Relaxed structures from a DFT study of interstitial H in amorphous In-Ga oxide (In:Ga = 1:1)

They can include metastable forms and reference structures, such as a clean host or a free molecule. Learned potentials proposed many of the starting structures, and made any amorphous part.

A periodic cell (Ga36HIn36O108, charge -1), relaxed in HSE06:
181
Lattice="13.2129 0 0 0 13.2129 0 0 0 13.2129" pbc="T T T"
O 2.754 7.86 0.108
O 1.954 10.967 0.124
O 5.743 0.209 0.168
O 12.86 3.435 0.242
Ga 13.168 5.218 0.225
In 8.056 8.375 0.155
O 8.941 12.075 0.252
Ga 12.67 0.087 0.549
In 4.628 2.112 0.462
O 6.286 3.598 0.546
O 2.777 0.94 0.613
O 11.162 1.183 0.841
O 9.922 7.566 0.793
Ga 2.85 6.268 1.001
In 13.135 10.249 0.974
O 6.658 7.178 1.127
In 9.996 5.497 1.192
In 3.079 9.57 1.239
O 1.201 5.683 1.542
Ga 2.391 12.513 1.463
Ga 6.703 0.223 1.727
O 8.251 1.34 1.725
O 3.526 3.462 1.711
O 0.524 12.219 1.846
O 4.448 6.002 1.939
O 8.677 9.599 1.871
Ga 8.896 11.406 1.939
O 0.19 1.42 2.074
In 11.89 2.832 2.065
O 3.744 11.449 2.127
O 8.326 5.033 2.31
In 2.041 2.29 2.429
In 7.331 3.22 2.368
Ga 10.118 8.562 2.381
O 1.256 9.288 2.367
O 11.455 4.831 2.502
O 11.602 9.615 2.456
O 5.59 1.456 2.557
Ga 5.532 7.423 2.56
O 4.493 8.885 2.581
O 7.32 12.086 2.793
O 10.192 12.226 2.99
Ga 4.174 4.34 3.25
O 2.488 0.403 3.344
Ga 1.066 5.283 3.344
In 9.3 0.795 3.629
O 0.655 3.524 3.599
O 9.874 7.199 3.553
In 0.364 0.191 3.746
O 5.96 4.192 3.681
In 4.767 10.65 3.702
O 10.876 2.122 3.75
O 2.814 5.438 3.917
In 8.119 6.084 4.073
O 0.049 6.545 4.144
In 4.403 0.975 4.24
O 8.318 2.664 4.234
O 6.352 7.14 4.176
In 0.634 8.577 4.175
In 11.246 10.758 4.198
O 3.48 2.834 4.352
In 11.324 5.962 4.473
O 6.499 9.84 4.475
O 9.353 10.388 4.837
O 12.835 11.885 4.848
In 7.494 11.568 5.043
O 5.228 12.446 5.032
O 9.558 4.959 5.136
O 11.982 8.912 5.144
Ga 10.226 3.169 5.156
O 2.408 7.653 5.159
O 8.543 0.042 5.45
In 6.788 3.404 5.447
O 0.12 1.367 5.466
Ga 0.369 3.186 5.546
O 3.962 10.25 5.548
O 11.947 4.155 5.57
Ga 6.5 8.409 5.616
Ga 2.753 5.927 5.789
O 1.151 9.874 5.838
O 8.302 7.868 6.017
O 5.204 2.143 6.095
O 1.876 4.128 6.16
O 4.405 5.028 6.234
Ga 2.768 9.093 6.186
Ga 3.607 3.224 6.301
O 7.238 5.307 6.284
Ga 0.753 11.564 6.335
Ga 9.058 9.517 6.395
O 10.361 1.888 6.555
Ga 4.238 11.797 6.64
H 2.357 1.685 6.671
O 11.163 6.694 6.748
O 2.407 12.324 6.689
Ga 11.886 8.423 6.918
O 7.561 10.446 6.891
O 7.591 2.28 7.01
O 5.466 7.76 7.033
Ga 8.91 0.724 7.2
Ga 5.728 5.922 7.195
In 9.06 6.274 7.185
In 12.197 1.089 7.293
O 10.527 9.616 7.5
O 13.164 3.033 7.626
O 2.277 6.201 7.579
O 12.974 12.347 7.644
O 4.473 0.186 7.745
Ga 5.961 1.273 7.678
In 11.801 4.67 7.7
Ga 2.679 0.645 7.847
O 9.789 4.521 7.996
O 2.909 8.772 7.962
O 4.925 10.799 8.035
O 10.228 12.809 8.104
O 7.271 13.142 8.09
O 13.151 8.568 8.209
O 3.509 3.129 8.252
Ga 1.491 7.582 8.444
In 1.743 4.271 8.457
In 8.102 3.464 8.609
Ga 4.603 9.095 8.644
Ga 10.347 11.075 8.712
O 6.243 5.11 8.826
O 0.091 5.55 8.84
In 6.862 11.121 8.798
O 8.314 6.988 9.02
O 9.026 1.658 9.115
O 6.207 2.241 9.33
O 1.859 0.422 9.452
O 12.199 1.029 9.536
O 8.787 10.514 9.507
O 6.229 9.117 9.61
In 0.115 12.446 9.738
Ga 10.442 0.863 9.942
In 4.826 3.767 9.87
O 3.163 5.128 10.126
O 11.604 10.972 10.081
In 7.49 0.683 10.275
Ga 7.438 5.876 10.303
O 1.322 7.588 10.281
O 1.076 10.741 10.34
In 8.366 8.658 10.364
O 3.768 9.114 10.439
In 12.942 9.158 10.433
O 8.529 4.266 10.483
Ga 12.861 5.955 10.589
O 11.771 4.38 10.697
O 11.729 7.406 10.66
O 6.425 12.213 10.653
O 1.388 2.945 10.819
O 9.543 12.947 11.071
In 3.085 7.141 11.292
O 10.594 2.147 11.445
Ga 10.144 3.971 11.352
O 6.239 4.696 11.412
Ga 5.507 9.086 11.444
In 2.803 10.772 11.399
O 3.646 12.671 11.42
In 2.376 1.085 11.457
In 12.693 2.493 11.512
Ga 2.468 4.222 11.616
O 3.863 2.709 11.722
O 8.046 6.938 11.677
O 5.129 7.283 11.735
O 0.947 5.48 11.889
O 9.89 9.139 11.892
O 7.769 1.796 12.011
O 7.202 9.57 11.998
In 10.275 11.173 11.975
O 0.329 0.617 12.131
Ga 5.301 12.163 12.099
Ga 7.513 3.579 12.266
Ga 11.197 7.833 12.458
O 4.686 10.445 12.533
O 12.664 8.959 12.614
O 3.472 5.309 12.764
In 9.411 0.902 13.022
O 9.22 4.126 12.969
In 5.602 5.781 13.136
O 11.616 6.058 13.054
O 11.902 11.688 13.175

A periodic cell (Ga36HIn36O108, charge -1), relaxed in r2SCAN:
181
Lattice="13.2129 0 0 0 13.2129 0 0 0 13.2129" pbc="T T T"
H 1.842 3.301 0.015
In 5.648 5.809 0.016
O 12.534 3.473 0.134
O 2.789 7.872 0.105
O 1.954 10.995 0.138
O 5.801 0.14 0.223
Ga 13.148 5.182 0.209
In 8.091 8.423 0.205
O 8.91 12.067 0.276
O 2.831 0.886 0.545
In 4.743 2.068 0.495
Ga 12.633 0.087 0.557
O 6.345 3.611 0.596
O 9.97 7.616 0.843
O 11.085 1.113 0.888
Ga 2.872 6.272 0.985
In 13.167 10.258 0.993
In 10 5.544 1.211
O 6.659 7.263 1.203
In 3.146 9.599 1.211
O 1.225 5.643 1.513
Ga 2.381 12.523 1.51
Ga 6.759 0.203 1.78
O 8.282 1.357 1.756
O 3.688 3.431 1.77
O 8.714 9.623 1.935
O 0.504 12.25 1.876
O 0.119 1.476 1.964
In 1.943 2.41 1.961
In 11.748 2.837 2.006
O 4.461 6.013 1.961
Ga 8.964 11.424 1.974
O 3.767 11.485 2.158
O 8.309 5.09 2.329
In 7.363 3.238 2.422
Ga 10.167 8.595 2.442
O 1.315 9.314 2.381
O 11.423 4.837 2.539
O 11.668 9.63 2.524
O 5.643 1.452 2.584
Ga 5.513 7.446 2.641
O 4.42 8.87 2.677
O 7.412 12.112 2.873
O 10.268 12.243 3.006
O 2.456 0.536 3.198
Ga 4.182 4.348 3.311
Ga 1.118 5.331 3.343
O 0.696 3.557 3.5
O 9.885 7.234 3.605
In 0.368 0.351 3.718
In 9.326 0.785 3.671
O 5.984 4.224 3.734
O 10.941 2.1 3.803
In 4.695 10.646 3.778
O 2.859 5.513 3.975
In 8.109 6.135 4.115
O 0.042 6.584 4.082
In 4.33 0.984 4.176
In 0.628 8.627 4.18
O 8.366 2.674 4.282
O 6.307 7.148 4.269
In 11.296 10.815 4.259
O 3.475 2.865 4.405
In 11.335 5.969 4.496
O 6.462 9.842 4.498
O 9.376 10.412 4.875
O 12.818 12.066 4.878
O 5.193 12.469 5.048
In 7.486 11.564 5.067
Ga 10.229 3.182 5.181
O 9.55 4.979 5.173
O 12.002 8.951 5.192
Ga 0.4 3.263 5.401
O 2.243 7.657 5.356
O 8.557 0.032 5.499
O 0.281 1.446 5.528
In 6.787 3.408 5.489
O 11.964 4.158 5.589
O 3.894 10.28 5.637
Ga 6.492 8.453 5.708
O 1.151 10.058 5.827
Ga 2.724 5.925 5.898
O 8.306 7.855 6.021
O 5.204 2.12 6.122
Ga 3.585 3.242 6.227
O 1.815 4.195 6.154
O 4.409 4.97 6.331
Ga 2.663 9.15 6.303
Ga 0.794 11.76 6.318
O 7.228 5.297 6.384
Ga 9.078 9.502 6.412
O 10.385 1.893 6.577
O 2.441 12.648 6.633
Ga 4.232 11.848 6.674
O 11.182 6.702 6.768
O 7.51 10.349 6.901
O 7.609 2.28 7.04
Ga 11.913 8.427 6.957
O 5.447 7.753 7.114
Ga 8.934 0.737 7.234
In 9.068 6.271 7.206
In 12.245 1.157 7.323
Ga 5.714 5.907 7.293
O 10.533 9.605 7.542
Ga 5.992 1.273 7.669
O 13.017 12.424 7.69
O 13.128 3.055 7.774
In 11.813 4.693 7.762
O 2.467 6.086 7.752
O 4.547 0.141 7.863
O 3.033 2.54 7.893
O 9.789 4.513 8.01
O 2.857 8.742 8.046
Ga 2.797 0.676 8.076
O 4.875 10.778 8.063
O 10.245 12.824 8.149
O 7.285 13.121 8.109
O 13.206 8.541 8.218
Ga 1.476 7.425 8.482
In 8.089 3.498 8.647
In 1.683 4.099 8.605
Ga 4.596 9.044 8.651
Ga 10.347 11.081 8.733
O 0.15 5.649 8.818
In 6.832 11.101 8.817
O 6.238 5.096 8.928
O 9.004 1.669 9.131
O 8.318 6.987 9.059
O 6.17 2.25 9.339
O 8.784 10.533 9.527
O 1.878 0.32 9.576
O 12.198 1.043 9.595
O 6.238 9.106 9.624
In 0.081 12.437 9.817
Ga 10.424 0.874 9.954
O 11.603 10.973 10.105
In 4.94 3.751 10.154
O 3.166 4.844 10.153
In 7.471 0.659 10.289
O 1.343 7.539 10.334
O 1.091 10.722 10.337
Ga 7.476 5.896 10.377
In 8.379 8.666 10.389
In 12.975 9.142 10.436
O 8.562 4.276 10.54
O 3.792 9.078 10.477
O 1.403 2.902 10.649
O 11.773 4.398 10.572
Ga 12.883 5.983 10.59
O 11.723 7.424 10.652
O 6.441 12.164 10.697
O 9.51 12.954 11.08
In 3.122 7.072 11.309
In 12.71 2.473 11.4
Ga 10.208 3.998 11.393
In 2.815 10.745 11.405
O 3.711 12.619 11.43
In 2.405 1.033 11.542
O 10.579 2.153 11.451
O 6.307 4.72 11.512
Ga 5.518 9.056 11.465
O 5.204 7.234 11.705
O 3.975 2.597 11.753
Ga 2.401 4.06 11.822
O 8.114 6.94 11.756
O 0.934 5.439 11.883
O 9.892 9.146 11.921
O 7.711 1.795 12.03
O 7.204 9.584 12.019
In 10.258 11.182 11.986
O 0.32 0.609 12.145
Ga 5.335 12.095 12.162
Ga 7.585 3.588 12.33
Ga 11.213 7.85 12.471
O 12.696 8.955 12.63
O 4.684 10.378 12.622
O 3.529 5.351 12.722
In 9.373 0.908 13.018
O 9.28 4.1 13.024
O 11.606 6.07 13.025
O 11.9 11.676 13.177

A periodic cell (Ga36HIn36O108, charge -1), relaxed in HSE06:
181
Lattice="13.2129 0 0 0 13.2129 0 0 0 13.2129" pbc="T T T"
H 1.843 3.327 0.024
O 2.782 7.885 0.149
O 5.797 0.157 0.22
O 12.555 3.474 0.169
Ga 13.167 5.179 0.209
In 8.092 8.416 0.191
O 1.962 10.977 0.167
O 8.918 12.052 0.284
O 2.829 0.878 0.541
In 4.729 2.068 0.496
Ga 12.622 0.091 0.571
O 6.338 3.583 0.599
O 9.948 7.598 0.845
O 11.073 1.125 0.892
Ga 2.881 6.258 0.974
In 13.149 10.271 1.008
In 10.009 5.531 1.196
O 6.669 7.24 1.163
In 3.105 9.591 1.281
O 1.239 5.651 1.51
Ga 2.38 12.522 1.514
Ga 6.741 0.19 1.786
O 8.265 1.333 1.776
O 3.672 3.406 1.786
In 1.902 2.414 1.871
O 4.47 6.008 1.924
O 8.692 9.605 1.926
O 0.504 12.256 1.867
O 0.097 1.47 1.997
In 11.74 2.833 2.016
Ga 8.93 11.407 1.98
O 3.737 11.467 2.196
O 8.322 5.047 2.308
In 7.343 3.217 2.424
Ga 10.143 8.586 2.442
O 1.279 9.321 2.415
O 11.392 4.819 2.549
O 11.626 9.643 2.504
O 5.627 1.437 2.581
Ga 5.527 7.429 2.593
O 4.476 8.883 2.665
O 7.354 12.062 2.86
O 10.216 12.239 3.021
O 2.449 0.547 3.177
Ga 4.175 4.302 3.327
Ga 1.145 5.339 3.336
O 0.716 3.569 3.469
O 9.889 7.219 3.605
In 0.398 0.347 3.724
In 9.324 0.798 3.67
O 5.976 4.195 3.74
O 10.923 2.106 3.802
In 4.73 10.65 3.784
O 2.882 5.504 3.97
In 4.307 0.974 4.146
In 8.145 6.081 4.075
O 0.053 6.575 4.08
O 6.372 7.126 4.196
In 0.635 8.615 4.214
In 11.297 10.816 4.236
O 8.356 2.68 4.28
O 3.493 2.841 4.438
In 11.346 5.957 4.476
O 6.443 9.847 4.609
O 9.389 10.377 4.839
O 12.854 12.033 4.833
O 5.17 12.491 5.029
In 7.532 11.558 5.067
Ga 10.236 3.175 5.188
O 9.568 4.972 5.171
O 12.011 8.958 5.186
Ga 0.416 3.266 5.348
O 2.271 7.656 5.341
O 8.562 0.045 5.486
O 0.263 1.459 5.511
In 6.798 3.399 5.497
O 11.98 4.155 5.575
O 3.823 10.332 5.595
Ga 6.494 8.35 5.657
Ga 2.721 5.917 5.898
O 1.125 10.018 5.896
O 1.814 4.188 6.127
O 8.303 7.881 6.057
O 5.224 2.161 6.17
Ga 3.593 3.24 6.248
Ga 2.678 9.146 6.298
Ga 0.793 11.744 6.304
O 4.391 4.976 6.366
O 7.236 5.29 6.375
Ga 9.088 9.522 6.409
O 10.395 1.889 6.585
Ga 4.227 11.868 6.647
O 2.424 12.643 6.639
O 11.188 6.709 6.751
O 7.66 10.526 6.943
O 7.633 2.286 7.049
Ga 11.921 8.436 6.953
O 5.465 7.722 7.075
Ga 8.934 0.725 7.236
In 9.075 6.284 7.2
In 12.262 1.193 7.327
Ga 5.728 5.891 7.3
O 10.546 9.611 7.532
O 13.003 12.447 7.647
Ga 5.989 1.288 7.689
In 11.829 4.72 7.719
O 2.392 6.074 7.733
O 4.537 0.151 7.844
O 13.114 3.073 7.797
O 2.983 2.523 7.874
O 9.814 4.541 8.005
O 2.891 8.712 8.032
O 4.92 10.784 8
Ga 2.787 0.668 8.075
O 7.283 13.157 8.131
O 13.197 8.523 8.234
O 10.219 12.808 8.175
Ga 1.476 7.433 8.496
In 8.14 3.488 8.632
In 1.667 4.096 8.597
Ga 4.584 9.102 8.674
Ga 10.328 11.062 8.741
O 0.124 5.631 8.85
In 6.852 11.126 8.817
O 6.256 5.099 8.934
O 9.023 1.669 9.15
O 8.341 6.995 9.052
O 6.172 2.258 9.351
O 1.867 0.306 9.575
O 12.204 1.008 9.596
O 6.224 9.136 9.621
O 8.783 10.515 9.558
In 0.081 12.407 9.749
Ga 10.433 0.835 9.951
O 3.17 4.78 10.104
O 11.608 10.959 10.091
In 4.957 3.751 10.164
In 7.481 0.682 10.289
Ga 7.5 5.884 10.348
O 1.368 7.564 10.338
In 8.372 8.662 10.394
O 1.082 10.729 10.37
O 8.559 4.265 10.518
O 3.78 9.144 10.483
In 12.981 9.14 10.452
O 11.763 4.381 10.641
Ga 12.846 5.952 10.608
O 1.384 2.885 10.679
O 11.744 7.426 10.686
O 6.438 12.201 10.682
O 9.523 12.936 11.097
In 12.701 2.466 11.438
Ga 10.182 3.948 11.381
In 3.104 7.16 11.351
In 2.805 10.78 11.44
O 3.694 12.645 11.432
In 2.383 1.044 11.538
O 10.589 2.124 11.453
O 6.316 4.722 11.521
Ga 5.516 9.099 11.465
O 8.081 6.949 11.726
O 5.165 7.284 11.712
O 3.966 2.606 11.764
Ga 2.407 4.075 11.779
O 0.931 5.437 11.873
O 9.897 9.14 11.934
O 7.745 1.796 12.032
O 7.212 9.576 12.016
In 10.267 11.17 11.994
Ga 5.329 12.131 12.143
O 0.325 0.647 12.2
Ga 7.574 3.58 12.353
Ga 11.226 7.859 12.494
O 12.694 8.979 12.643
O 4.699 10.424 12.604
O 3.518 5.381 12.679
In 9.372 0.875 13.025
O 9.271 4.117 13.004
O 11.64 6.1 13.08
In 5.637 5.835 13.185
O 11.891 11.683 13.189
